Relaxed structures from a DFT study of these cases, among others:
- the reaction AlI2* + F* + HI(g) → AlI3* + HF(g) at a top Al atom (originally bonded to 2 O and 2 F) on amorphous Al2O3 with 7.2 F per nm²
- the reaction AlI3* → Al vacancy + AlI3(g) at a top Al atom (originally bonded to 2 O and 2 F) on amorphous Al2O3 with 7.2 F per nm²
- the reaction Al* + 3 F* → Al vacancy + AlF3(g) at a top Al atom (originally bonded to 2 O and 2 F) on amorphous Al2O3 with 7.2 F per nm²
- the reaction Al* + 3 F* + 3 HI(g) → Al vacancy + AlI3(g) + 3 HF(g) at a top Al atom (originally bonded to 2 O and 2 F) on amorphous Al2O3 with 7.2 F per nm²
- gaseous AlI3
- the reaction AlI2* + F* + SiI4(g) → AlI3* + SiFI3(g) at a top Al atom (originally bonded to 2 O and 2 F) on amorphous Al2O3 with 7.2 F per nm²
- the reaction Al* + 3 F* + 3 SiI4(g) → Al vacancy + AlI3(g) + 3 SiFI3(g) at a top Al atom (originally bonded to 2 O and 2 F) on amorphous Al2O3 with 7.2 F per nm²
- a top Al atom (originally bonded to 2 O and 2 F) carrying 2 I (the surface has 2 F fewer) on amorphous Al2O3 with 7.2 F per nm²

They can include metastable forms and reference structures, such as a clean host or a free molecule. Learned potentials proposed many of the starting structures, and made any amorphous part.

A slab (Al36F5H6I3O53), relaxed in r2SCAN+rVV10 with the first 52 atoms held:
103
Lattice="10.3634 0 0 -0.0736 10.699 0 0 0 30" pbc="T T F"
H 0.559 4.656 6
H 9.607 0.713 6.199
H 5.632 10.403 6.731
O 0.467 5.129 6.829
O 9.748 10.666 6.761
H 9.216 6.821 7.071
O 5.081 10.394 7.52
H 5.85 3.325 7.611
H 1.074 0.032 7.696
O 8.667 6.339 7.703
O 9.895 2.857 7.856
O 7.309 9.059 7.923
O 7.394 1.112 8.008
O 5.21 2.731 8.013
O 2.407 3.369 8.13
Al 9.449 4.684 8.081
Al 1.776 5.05 8.104
O 2.843 6.349 8.106
Al 8.641 10.293 8.097
O 1.708 0.529 8.281
Al 1.059 2.227 8.485
Al 5.694 1.061 8.626
O 7.882 4.029 8.639
O 9.609 8.793 8.656
Al 8.473 2.212 8.85
Al 5.698 9.097 8.78
Al 8.071 7.672 8.858
O 3.776 9.044 9.201
Al 3.864 3.176 9.336
O 0.419 4.942 9.326
O 9.387 0.712 9.424
Al 3.141 7.388 9.432
O 4.031 1.361 9.509
O 6.329 7.542 9.528
Al 2.936 10.63 9.5
O 5.972 10.427 9.972
Al 6.879 4.149 10.114
O 0.801 2.328 10.245
O 5.134 4.168 10.174
Al 10.305 8.272 10.16
O 1.593 7.613 10.329
O 9.011 7.104 10.36
O 7.605 2.534 10.503
O 2.728 4.054 10.619
Al 0.226 0.58 10.739
O 4.096 6.629 10.674
Al 0.954 4.024 10.781
O 1.936 10.629 10.955
O 7.274 5.504 11.122
Al 5.875 6.843 11.183
O 9.971 9.604 11.252
Al 4.009 4.947 11.604
Al 5.877 9.996 11.626
Al 8.881 5.929 11.711
O 10.057 4.54 11.931
Al 1.959 7.323 12.034
Al 8.059 1.775 12.108
O 9.774 1.259 12.218
O 6.396 8.371 12.184
O 2.393 5.734 12.415
O 6.908 0.492 12.496
O 5.282 5.867 12.572
O 4.409 10.543 12.557
O 0.312 7.527 12.683
Al 2.584 10.391 12.685
Al 10.028 9.195 12.913
O 2.811 8.537 12.985
O 3.766 3.984 13.204
O 2.398 1.389 13.461
O 8.753 5.944 13.517
O 0.915 10.214 13.522
O 7.825 2.682 13.598
Al 0.529 1.234 13.68
Al 9.912 4.45 13.827
Al 5.651 0.345 13.854
Al 7.064 8.499 13.991
O 8.838 8.582 13.993
Al 3.501 2.553 14.094
Al 2.497 5.114 14.082
O 0.193 2.856 14.242
Al 5.263 5.963 14.281
Al 10.069 7.034 14.376
O 5.111 1.908 14.482
O 0.81 5.532 14.471
Al 2.854 8.07 14.703
O 6.228 9.781 14.73
Al 6.537 2.96 14.77
O 3.585 6.43 14.799
O 6.596 7.009 14.804
F 9.557 0.806 14.934
O 6.161 4.62 14.983
F 1.152 7.937 15.182
Al 9.067 2.501 15.309
F 2.703 3.615 15.287
O 8.855 4.275 15.321
Al 7.746 5.658 15.287
F 3.437 9.397 15.495
F 9.091 6.789 15.856
O 7.42 2.249 16.127
Al 7.55 2.646 17.841
I 10.135 2.315 17.913
I 7.115 5.2 18.115
I 6.168 1.274 19.354

A slab (Al36F5H6I3O53), relaxed in r2SCAN+rVV10 with the first 52 atoms held:
103
Lattice="10.3634 0 0 -0.0736 10.699 0 0 0 30" pbc="T T F"
H 0.559 4.656 6
H 9.607 0.713 6.199
H 5.632 10.403 6.731
O 0.467 5.129 6.829
O 9.748 10.666 6.761
H 9.216 6.821 7.071
O 5.081 10.394 7.52
H 5.85 3.325 7.611
H 1.074 0.032 7.696
O 8.667 6.339 7.703
O 9.895 2.857 7.856
O 7.309 9.059 7.923
O 7.394 1.112 8.008
O 5.21 2.731 8.013
O 2.407 3.369 8.13
Al 9.449 4.684 8.081
Al 1.776 5.05 8.104
O 2.843 6.349 8.106
Al 8.641 10.293 8.097
O 1.708 0.529 8.281
Al 1.059 2.227 8.485
Al 5.694 1.061 8.626
O 7.882 4.029 8.639
O 9.609 8.793 8.656
Al 8.473 2.212 8.85
Al 5.698 9.097 8.78
Al 8.071 7.672 8.858
O 3.776 9.044 9.201
Al 3.864 3.176 9.336
O 0.419 4.942 9.326
O 9.387 0.712 9.424
Al 3.141 7.388 9.432
O 4.031 1.361 9.509
O 6.329 7.542 9.528
Al 2.936 10.63 9.5
O 5.972 10.427 9.972
Al 6.879 4.149 10.114
O 0.801 2.328 10.245
O 5.134 4.168 10.174
Al 10.305 8.272 10.16
O 1.593 7.613 10.329
O 9.011 7.104 10.36
O 7.605 2.534 10.503
O 2.728 4.054 10.619
Al 0.226 0.58 10.739
O 4.096 6.629 10.674
Al 0.954 4.024 10.781
O 1.936 10.629 10.955
O 7.274 5.504 11.122
Al 5.875 6.843 11.183
O 9.971 9.604 11.252
Al 4.009 4.947 11.604
Al 5.94 10.03 11.621
Al 8.884 5.907 11.688
O 10.012 4.504 11.886
Al 1.939 7.31 12.03
Al 8.154 1.851 12.063
O 6.398 8.418 12.237
O 9.835 1.243 12.284
O 2.336 5.717 12.403
O 7.012 0.533 12.481
O 5.276 5.875 12.58
O 4.485 10.54 12.591
O 0.271 7.479 12.673
Al 2.618 10.387 12.704
Al 10.036 9.172 12.921
O 2.817 8.513 12.977
O 7.93 3.134 13.207
O 3.712 3.982 13.195
O 8.653 5.885 13.506
O 0.955 10.171 13.502
O 2.503 1.348 13.587
Al 9.603 4.191 13.734
Al 5.737 0.519 13.758
Al 0.611 1.188 13.821
Al 7.057 8.528 14.006
O 8.814 8.565 13.988
Al 2.366 5.014 14.054
Al 3.634 2.571 14.17
O 5.363 2.116 14.287
Al 5.174 5.907 14.294
Al 10.061 6.884 14.342
O 0.11 2.786 14.353
O 0.631 5.336 14.392
Al 6.958 3.086 14.719
Al 2.824 7.975 14.684
O 3.489 6.329 14.786
O 6.494 7.063 14.792
O 6.41 10.02 14.808
O 6.161 4.649 15.049
Al 7.69 5.681 15.115
F 1.123 7.805 15.148
F 10.102 0.713 15.347
F 2.697 3.596 15.293
O 8.559 4.093 15.375
F 3.598 9.174 15.5
O 7.705 1.723 15.663
Al 9.419 2.426 15.834
F 9.02 6.659 15.825
Al 6.966 0.233 16.347
I 4.781 1.04 17.396
I 8.276 9.462 17.773
I 0.014 2.755 18.102

A slab (Al36F5H6I3O53), relaxed in r2SCAN+rVV10 with the first 52 atoms held:
103
Lattice="10.3634 0 0 -0.0736 10.699 0 0 0 30" pbc="T T F"
H 0.559 4.656 6
H 9.607 0.713 6.199
H 5.632 10.403 6.731
O 0.467 5.129 6.829
O 9.748 10.666 6.761
H 9.216 6.821 7.071
O 5.081 10.394 7.52
H 5.85 3.325 7.611
H 1.074 0.032 7.696
O 8.667 6.339 7.703
O 9.895 2.857 7.856
O 7.309 9.059 7.923
O 7.394 1.112 8.008
O 5.21 2.731 8.013
O 2.407 3.369 8.13
Al 9.449 4.684 8.081
Al 1.776 5.05 8.104
O 2.843 6.349 8.106
Al 8.641 10.293 8.097
O 1.708 0.529 8.281
Al 1.059 2.227 8.485
Al 5.694 1.061 8.626
O 7.882 4.029 8.639
O 9.609 8.793 8.656
Al 8.473 2.212 8.85
Al 5.698 9.097 8.78
Al 8.071 7.672 8.858
O 3.776 9.044 9.201
Al 3.864 3.176 9.336
O 0.419 4.942 9.326
O 9.387 0.712 9.424
Al 3.141 7.388 9.432
O 4.031 1.361 9.509
O 6.329 7.542 9.528
Al 2.936 10.63 9.5
O 5.972 10.427 9.972
Al 6.879 4.149 10.114
O 0.801 2.328 10.245
O 5.134 4.168 10.174
Al 10.305 8.272 10.16
O 1.593 7.613 10.329
O 9.011 7.104 10.36
O 7.605 2.534 10.503
O 2.728 4.054 10.619
Al 0.226 0.58 10.739
O 4.096 6.629 10.674
Al 0.954 4.024 10.781
O 1.936 10.629 10.955
O 7.274 5.504 11.122
Al 5.875 6.843 11.183
O 9.971 9.604 11.252
Al 4.009 4.947 11.604
Al 5.935 10.024 11.63
Al 8.884 5.893 11.691
O 10.009 4.458 11.908
Al 1.942 7.325 12.034
Al 8.121 1.852 12.061
O 9.846 1.327 12.231
O 6.388 8.381 12.169
O 2.333 5.725 12.396
O 7.026 0.526 12.481
O 4.457 10.567 12.546
O 5.275 5.859 12.567
O 0.272 7.479 12.674
Al 2.632 10.414 12.691
Al 10.012 9.168 12.935
O 2.752 8.559 13.021
O 7.962 3.119 13.257
O 3.734 4.012 13.269
O 2.468 1.44 13.463
O 8.64 5.86 13.5
Al 0.657 1.302 13.625
O 0.857 10.259 13.588
Al 5.737 0.444 13.802
Al 9.571 4.135 13.779
Al 2.359 5.027 14.042
Al 6.999 8.505 13.98
O 8.778 8.538 13.957
O 5.381 2.11 14.134
Al 3.633 2.567 14.252
Al 5.145 5.881 14.278
Al 10.029 6.85 14.319
O 0.601 5.261 14.362
O 10.253 2.528 14.572
Al 6.833 3.069 14.636
Al 2.789 7.985 14.725
O 6.205 9.832 14.686
O 3.466 6.344 14.783
O 6.465 7.023 14.771
O 6.156 4.633 15.034
Al 7.66 5.717 15.122
F 1.078 7.742 15.139
F 2.499 3.613 15.228
O 8.633 4.236 15.439
F 3.378 9.192 15.655
O 7.55 1.936 15.845
F 8.996 6.726 15.813
Al 9.203 2.68 16.046
I 4.069 1.411 16.92
Al 6.692 1.416 17.349
F 10.055 2.186 17.353
I 7.434 9.916 18.154
I 7.047 3.434 18.839

A slab (Al36F5H6I3O53), relaxed in r2SCAN+rVV10 with the first 52 atoms held:
103
Lattice="10.3634 0 0 -0.0736 10.699 0 0 0 30" pbc="T T F"
H 0.559 4.656 6
H 9.607 0.713 6.199
H 5.632 10.403 6.731
O 0.467 5.129 6.829
O 9.748 10.666 6.761
H 9.216 6.821 7.071
O 5.081 10.394 7.52
H 5.85 3.325 7.611
H 1.074 0.032 7.696
O 8.667 6.339 7.703
O 9.895 2.857 7.856
O 7.309 9.059 7.923
O 7.394 1.112 8.008
O 5.21 2.731 8.013
O 2.407 3.369 8.13
Al 9.449 4.684 8.081
Al 1.776 5.05 8.104
O 2.843 6.349 8.106
Al 8.641 10.293 8.097
O 1.708 0.529 8.281
Al 1.059 2.227 8.485
Al 5.694 1.061 8.626
O 7.882 4.029 8.639
O 9.609 8.793 8.656
Al 8.473 2.212 8.85
Al 5.698 9.097 8.78
Al 8.071 7.672 8.858
O 3.776 9.044 9.201
Al 3.864 3.176 9.336
O 0.419 4.942 9.326
O 9.387 0.712 9.424
Al 3.141 7.388 9.432
O 4.031 1.361 9.509
O 6.329 7.542 9.528
Al 2.936 10.63 9.5
O 5.972 10.427 9.972
Al 6.879 4.149 10.114
O 0.801 2.328 10.245
O 5.134 4.168 10.174
Al 10.305 8.272 10.16
O 1.593 7.613 10.329
O 9.011 7.104 10.36
O 7.605 2.534 10.503
O 2.728 4.054 10.619
Al 0.226 0.58 10.739
O 4.096 6.629 10.674
Al 0.954 4.024 10.781
O 1.936 10.629 10.955
O 7.274 5.504 11.122
Al 5.875 6.843 11.183
O 9.971 9.604 11.252
Al 4.009 4.947 11.604
Al 8.89 5.879 11.699
Al 5.843 10.174 11.705
O 10.022 4.454 11.908
Al 1.983 7.288 12.021
Al 8.139 1.868 12.058
O 9.849 1.327 12.235
O 6.336 8.465 12.164
O 2.359 5.694 12.428
O 4.373 10.595 12.472
O 5.275 5.866 12.56
O 7.102 0.509 12.658
O 0.311 7.429 12.675
Al 2.652 10.383 12.658
Al 10.062 9.124 12.918
O 2.768 8.511 13.028
O 7.928 3.212 13.15
O 3.788 3.948 13.148
O 2.437 1.411 13.42
O 8.688 5.822 13.534
Al 0.655 1.256 13.623
O 0.88 10.218 13.587
Al 9.557 4.096 13.774
Al 7.059 8.453 13.814
O 8.789 8.516 13.879
Al 3.722 2.461 13.994
Al 2.421 4.927 14.046
O 5.389 2.042 14.345
Al 5.172 5.906 14.264
Al 10.12 6.746 14.302
Al 6.513 0.665 14.382
O 0.654 5.14 14.383
O 10.27 2.495 14.575
Al 6.888 3.189 14.621
O 6.513 7.033 14.637
Al 2.83 7.925 14.71
O 3.492 6.273 14.786
O 6.489 9.718 14.971
O 6.115 4.679 15.082
F 1.133 7.667 15.142
F 2.743 3.441 15.189
Al 7.657 5.741 15.242
O 7.633 1.686 15.327
O 8.485 4.101 15.422
F 3.553 9.07 15.64
F 9.119 6.653 15.8
Al 9.121 2.461 15.961
Al 6.835 9.522 16.762
I 9.345 10.056 16.993
F 9.666 2.599 17.501
I 6.526 7.17 17.807
I 5.404 0.497 17.872
